Relaxed surfaces of MgBi2Te4 (Fd-3m)

Miller indices refer to the conventional cell with roughly a = 12.7 Å. A slab's termination, or an adsorbate's site, needn't be the most stable one. Unless it was free, the lattice is the bulk crystal's, which may come from another functional.

A (100) slab (16 Bi, 8 Mg and 32 Te atoms), relaxed in r2SCAN+rVV10 with the first 26 atoms held:
56
Lattice="8.9399 0 0 0 17.8798 0 0 0 27.1029" pbc="T T F"
Te 4.47 0.051 11.935
Te 4.47 4.419 11.935
Te 4.47 8.991 11.935
Te 4.47 13.359 11.935
Te 0 0.051 12.007
Bi 2.235 2.235 11.971
Bi 6.705 2.235 11.971
Te 0 4.419 12.007
Te 0 8.991 12.007
Bi 2.235 11.175 11.971
Bi 6.705 11.175 11.971
Te 0 13.359 12.007
Mg 4.47 6.705 13.551
Mg 4.47 15.645 13.551
Bi 0 0 15.132
Te 2.184 2.235 15.096
Te 6.756 2.235 15.096
Bi 0 4.47 15.132
Bi 0 8.94 15.132
Te 2.184 11.175 15.096
Te 6.756 11.175 15.096
Bi 0 13.41 15.132
Te 2.184 6.705 15.168
Te 6.756 6.705 15.168
Te 2.184 15.645 15.168
Te 6.756 15.645 15.168
Te 7.157 16.135 8.481
Te 6.581 6.741 8.613
Te 2.402 15.649 8.632
Te 2.197 6.901 8.682
Te 2.167 2.059 8.925
Te 6.577 2.414 8.932
Te 6.757 11.157 8.938
Te 2.356 11.351 8.882
Mg 8.665 0.6 9.043
Bi 4.304 4.897 9.028
Bi 4.582 9.08 9.002
Bi 4.44 13.396 9.001
Bi 4.559 17.831 9.01
Mg 8.863 6.678 10.287
Mg 0.191 15.509 10.293
Mg 4.607 2.231 16.746
Mg 4.516 11.171 16.813
Te 8.913 0.093 18.149
Bi 2.173 6.508 18.099
Bi 6.522 6.961 18.098
Bi 6.524 15.386 18.095
Bi 2.184 15.832 18.094
Mg 1.925 2.248 18.203
Te 8.924 4.376 18.199
Te 8.809 8.81 18.2
Te 8.798 13.529 18.194
Te 4.368 8.886 18.414
Te 4.357 13.471 18.407
Te 4.134 0.226 18.572
Te 4.16 4.25 18.558

A (111) slab (16 Bi, 8 Mg and 32 Te atoms), relaxed in r2SCAN+rVV10 with the first 22 atoms held:
56
Lattice="8.9399 0 0 0 15.4844 0 0 0 29.0588" pbc="T T F"
Te 6.705 3.871 12.642
Te 2.235 11.613 12.642
Te 0.051 0.03 12.684
Te 4.419 0.03 12.684
Te 2.235 3.812 12.684
Te 4.521 7.772 12.684
Te 8.889 7.772 12.684
Te 6.705 11.554 12.684
Mg 2.235 6.452 13.617
Mg 6.705 14.194 13.617
Bi 2.235 1.29 14.529
Bi 6.705 9.033 14.529
Mg 6.705 3.871 15.442
Mg 2.235 11.613 15.442
Te 0.051 2.551 16.375
Te 4.419 2.551 16.375
Te 2.235 6.452 16.417
Te 6.705 6.511 16.375
Te 4.521 10.293 16.375
Te 8.889 10.293 16.375
Te 6.705 14.194 16.417
Te 2.235 14.253 16.375
Bi 6.705 3.911 7.748
Te 2.235 9.009 8.925
Te 0.121 12.84 8.93
Te 4.349 12.84 8.93
Te 6.705 1.343 9.03
Te 2.235 1.277 9.097
Te 0.027 5.185 9.097
Te 4.443 5.185 9.097
Te 6.705 9.037 9.066
Mg 6.705 13.092 10.243
Mg 2.235 6.785 10.491
Bi 0.108 10.329 10.654
Bi 4.362 10.329 10.654
Bi 2.235 14.122 10.735
Bi 0.032 2.513 10.875
Bi 4.438 2.513 10.875
Bi 6.705 6.528 10.875
Bi 2.235 3.795 18.183
Bi 4.502 7.81 18.184
Bi 8.908 7.81 18.184
Bi 6.705 11.685 18.324
Bi 4.578 15.479 18.405
Bi 8.831 15.479 18.405
Mg 6.705 3.538 18.568
Mg 2.235 12.715 18.816
Te 2.235 1.286 19.993
Te 4.497 5.138 19.962
Te 8.913 5.138 19.962
Te 2.235 8.98 20.028
Te 6.705 9.046 19.962
Te 6.705 1.314 20.134
Te 4.591 12.967 20.129
Te 8.819 12.967 20.129
Bi 2.235 6.412 21.311

A (100) slab (8 Bi, 4 Mg and 16 Te atoms), relaxed in r2SCAN+rVV10 with the first 14 atoms held:
28
Lattice="8.9399 0 0 0 8.9399 0 0 0 25.5587" pbc="T T F"
Bi 0 0 10.427
Bi 4.47 0 10.427
Te 6.705 2.184 10.391
Te 6.705 6.756 10.391
Te 2.235 2.184 10.463
Te 2.235 6.756 10.463
Mg 6.705 4.47 12.007
Te 0.051 0 13.551
Te 4.419 0 13.551
Bi 2.235 2.235 13.588
Te 0.051 4.47 13.624
Te 4.419 4.47 13.624
Bi 2.235 6.705 13.588
Mg 6.705 0 15.168
Te 4.544 4.47 7.151
Te 8.866 4.47 7.151
Te 0.013 0 7.505
Te 4.457 0 7.505
Bi 6.705 2.287 7.475
Bi 6.705 6.653 7.475
Mg 2.235 4.47 8.662
Mg 2.235 0 15.885
Bi 4.697 4.47 16.539
Bi 8.713 4.47 16.539
Te 6.705 2.213 16.897
Te 2.235 2.462 16.867
Te 2.235 6.478 16.867
Te 6.705 6.727 16.897

A (311) slab (12 Bi, 6 Mg and 24 Te atoms), relaxed in r2SCAN+rVV10 with the first 18 atoms held:
42
Lattice="8.9399 0 0 -4.47 14.8252 0 0 0 25.896" pbc="T T F"
Te 0.051 9.45 11.042
Te 4.419 9.45 11.042
Te 2.235 2.083 11.064
Te 6.705 2.052 11.129
Mg -2.235 14.151 11.551
Bi 0 4.043 12.028
Bi 4.47 4.043 12.028
Bi 2.235 11.456 12.028
Mg -2.235 8.76 12.504
Te 2.235 6.034 12.926
Te 6.705 6.003 12.992
Te 0.051 13.462 13.013
Te 4.419 13.462 13.013
Bi 6.705 0.674 13.934
Te -0.051 2.711 14.854
Te 4.521 2.711 14.854
Te -2.235 10.139 14.941
Te 2.235 10.17 14.876
Te -2.126 8.953 7.105
Te 5.117 1.727 7.191
Te 2.349 8.903 7.355
Bi 2.92 3.044 8.225
Bi 4.598 10.519 8.315
Bi 0.084 10.926 8.486
Mg 6.849 6.775 8.68
Te -1.804 13.331 8.999
Te 0.116 5.268 9.091
Te 4.392 5.464 9.135
Te 2.385 12.797 9.221
Mg 5.075 0.087 9.397
Bi 2.122 7.328 10.011
Mg 2.245 1.233 15.213
Mg 2.166 7.419 15.391
Bi 6.901 5.16 15.847
Bi 0.023 12.406 15.797
Bi 4.385 12.194 16.035
Te 2.201 14.211 16.786
Te 4.473 6.619 16.924
Te -0.008 6.775 17.016
Te -2.217 14.042 17.012
Bi 6.177 8.895 17.541
Te 4.181 10.698 18.562

A (110) slab (24 Bi, 12 Mg and 48 Te atoms), relaxed in r2SCAN+rVV10 with the first 28 atoms held:
84
Lattice="12.6429 0 0 0 17.8798 0 0 0 25.686" pbc="T T F"
Te 0.036 2.235 11.7
Te 12.607 6.705 11.7
Te 0.036 11.175 11.7
Te 12.607 15.645 11.7
Bi 3.161 2.235 11.751
Te 6.285 2.235 11.802
Te 6.358 6.705 11.802
Bi 9.482 6.705 11.751
Bi 3.161 11.175 11.751
Te 6.285 11.175 11.802
Te 6.358 15.645 11.802
Bi 9.482 15.645 11.751
Bi 6.321 0 13.986
Te 3.197 0.051 13.986
Mg 11.063 2.235 13.986
Te 3.197 4.419 13.986
Bi 6.321 4.47 13.986
Te 9.446 4.521 13.986
Mg 1.58 6.705 13.986
Bi 6.321 8.94 13.986
Te 9.446 8.889 13.986
Te 3.197 8.991 13.986
Mg 11.063 11.175 13.986
Te 3.197 13.359 13.986
Bi 6.321 13.41 13.986
Te 9.446 13.461 13.986
Mg 1.58 15.645 13.986
Te 9.446 17.829 13.986
Te 6.248 6.93 6.992
Te 6.362 12.107 7.08
Te 6.384 14.9 7.085
Te 0.2 2.2 7.291
Te 12.605 6.712 7.273
Te 0.185 11.169 7.297
Te 12.599 15.636 7.327
Te 6.294 0.938 7.407
Bi 9.062 6.789 7.491
Bi 3.306 2.065 7.625
Bi 3.182 11.118 7.62
Bi 9.554 15.591 7.563
Mg 5.76 16.677 9.189
Bi 0.015 4.527 9.286
Mg 7.659 2.239 9.358
Te 9.426 4.535 9.402
Mg 4.992 6.707 9.357
Bi 12.603 8.856 9.356
Mg 7.678 11.364 9.385
Bi 12.62 0.014 9.454
Te 3.193 4.391 9.482
Te 9.414 8.955 9.477
Te 3.263 13.33 9.497
Bi 0.193 13.396 9.47
Te 9.638 13.442 9.545
Te 9.51 17.821 9.539
Te 3.113 8.905 9.608
Te 3.099 17.815 9.604
Te 0.309 2.251 16.036
Te 6.441 11.201 16.15
Te 6.479 2.252 16.173
Te 6.366 6.705 16.178
Te 0.212 11.181 16.155
Te 6.368 15.661 16.177
Te 0.092 6.659 16.408
Bi 9.521 6.695 16.413
Bi 3.423 11.181 16.396
Te 0.093 15.708 16.408
Bi 9.523 15.675 16.405
Bi 3.496 2.239 16.56
Mg 3.736 6.614 17.229
Mg 3.743 15.771 17.235
Mg 8.957 11.209 17.372
Mg 8.822 2.251 17.617
Bi 0.119 8.967 18.109
Bi 0.119 13.401 18.108
Bi 0.041 0.643 18.449
Bi 0.045 3.852 18.452
Te 9.632 8.843 18.536
Te 3.21 9.008 18.498
Te 3.212 13.367 18.486
Te 9.684 4.599 18.635
Te 9.644 13.55 18.564
Te 9.685 17.778 18.625
Te 3.219 0.177 18.67
Te 3.218 4.319 18.656

A (211) slab (16 Bi, 8 Mg and 32 Te atoms), relaxed in r2SCAN+rVV10 with the first 22 atoms held:
56
Lattice="8.9399 0 0 0 21.8982 0 0 0 24.8419" pbc="T T F"
Mg 6.705 0.912 11.131
Bi 2.235 3.65 11.131
Mg 6.705 6.387 11.131
Te 6.705 9.187 11.131
Bi 6.705 14.599 11.131
Te 6.705 20.011 11.131
Te 2.235 20.052 11.072
Te 2.235 9.145 11.19
Bi 0 10.949 12.421
Bi 4.47 10.949 12.421
Te 4.521 16.445 12.391
Te 8.889 16.445 12.391
Te 0.051 5.454 12.45
Te 4.419 5.454 12.45
Te 2.235 1.887 13.711
Bi 2.235 7.299 13.711
Te 2.235 12.711 13.711
Te 6.705 12.753 13.652
Mg 2.235 15.511 13.711
Bi 6.705 18.249 13.711
Mg 2.235 20.986 13.711
Te 6.705 1.846 13.77
Te 8.737 8.674 7.015
Bi 4.785 5.798 7.225
Te 4.48 8.711 7.211
Bi 6.835 10.226 8.339
Te 2.229 16.488 8.462
Te 2.227 5.422 8.554
Mg 2.016 8.239 8.574
Te 6.699 16.359 8.588
Te 6.961 4.976 8.859
Bi 2.265 0.181 9.033
Te 4.455 2.007 9.641
Te 0.051 1.958 9.669
Mg 2.207 14.075 9.749
Te 8.773 12.71 9.814
Te 4.577 12.743 9.873
Bi 4.501 17.99 9.893
Bi 8.904 17.993 9.895
Bi 0.031 3.908 14.949
Bi 4.434 3.906 14.947
Te 0.107 9.155 14.969
Te 4.303 9.188 15.028
Mg 6.677 7.823 15.093
Te 4.521 19.941 15.173
Te 8.925 19.891 15.201
Bi 6.735 21.718 15.809
Te 2.492 16.922 15.983
Te 2.229 5.539 16.254
Mg 6.486 13.66 16.268
Te 6.697 16.476 16.288
Te 6.699 5.41 16.379
Bi 2.365 11.672 16.503
Te 0.01 13.188 17.631
Bi 0.315 16.1 17.617
Te 4.267 13.225 17.826

A (100) slab (16 Bi, 8 Mg and 32 Te atoms), relaxed in r2SCAN+rVV10 with the first 16 atoms held:
56
Lattice="8.9399 0 0 0 17.8798 0 0 0 27.1752" pbc="T T F"
Mg 4.47 2.235 12.007
Mg 4.47 11.175 12.007
Te 0 4.521 13.551
Te 4.47 4.521 13.624
Bi 2.235 6.705 13.588
Bi 6.705 6.705 13.588
Te 0 8.889 13.551
Te 4.47 8.889 13.624
Te 0 13.461 13.551
Te 4.47 13.461 13.624
Bi 2.235 15.645 13.588
Bi 6.705 15.645 13.588
Te 0 17.829 13.551
Te 4.47 17.829 13.624
Mg 0 2.235 15.168
Mg 0 11.175 15.168
Te 0 8.932 7.366
Te 0 13.418 7.366
Te 4.47 8.964 7.791
Bi 2.349 11.175 7.788
Bi 6.591 11.175 7.788
Te 4.47 13.386 7.791
Bi 0 8.604 10.187
Bi 0 13.745 10.187
Te 2.23 2.235 10.279
Te 6.71 2.235 10.279
Te 2.24 6.548 10.457
Te 6.699 6.548 10.457
Mg 4.47 8.279 10.461
Mg 4.47 14.071 10.461
Te 2.24 15.802 10.457
Te 6.699 15.802 10.457
Bi 0 0.238 10.658
Bi 0 4.232 10.658
Te 2.057 11.175 10.687
Te 6.883 11.175 10.687
Bi 4.47 0.238 16.517
Bi 4.47 4.232 16.517
Te 2.413 11.175 16.488
Te 6.527 11.175 16.488
Te 2.229 6.548 16.718
Te 6.71 6.548 16.718
Mg 0 8.279 16.714
Mg 0 14.071 16.714
Te 2.229 15.802 16.718
Te 6.71 15.802 16.718
Te 2.24 2.235 16.897
Te 6.7 2.235 16.897
Bi 4.47 8.604 16.989
Bi 4.47 13.745 16.989
Te 0 8.964 19.385
Bi 2.121 11.175 19.388
Bi 6.819 11.175 19.388
Te 0 13.386 19.385
Te 4.47 8.932 19.809
Te 4.47 13.418 19.809
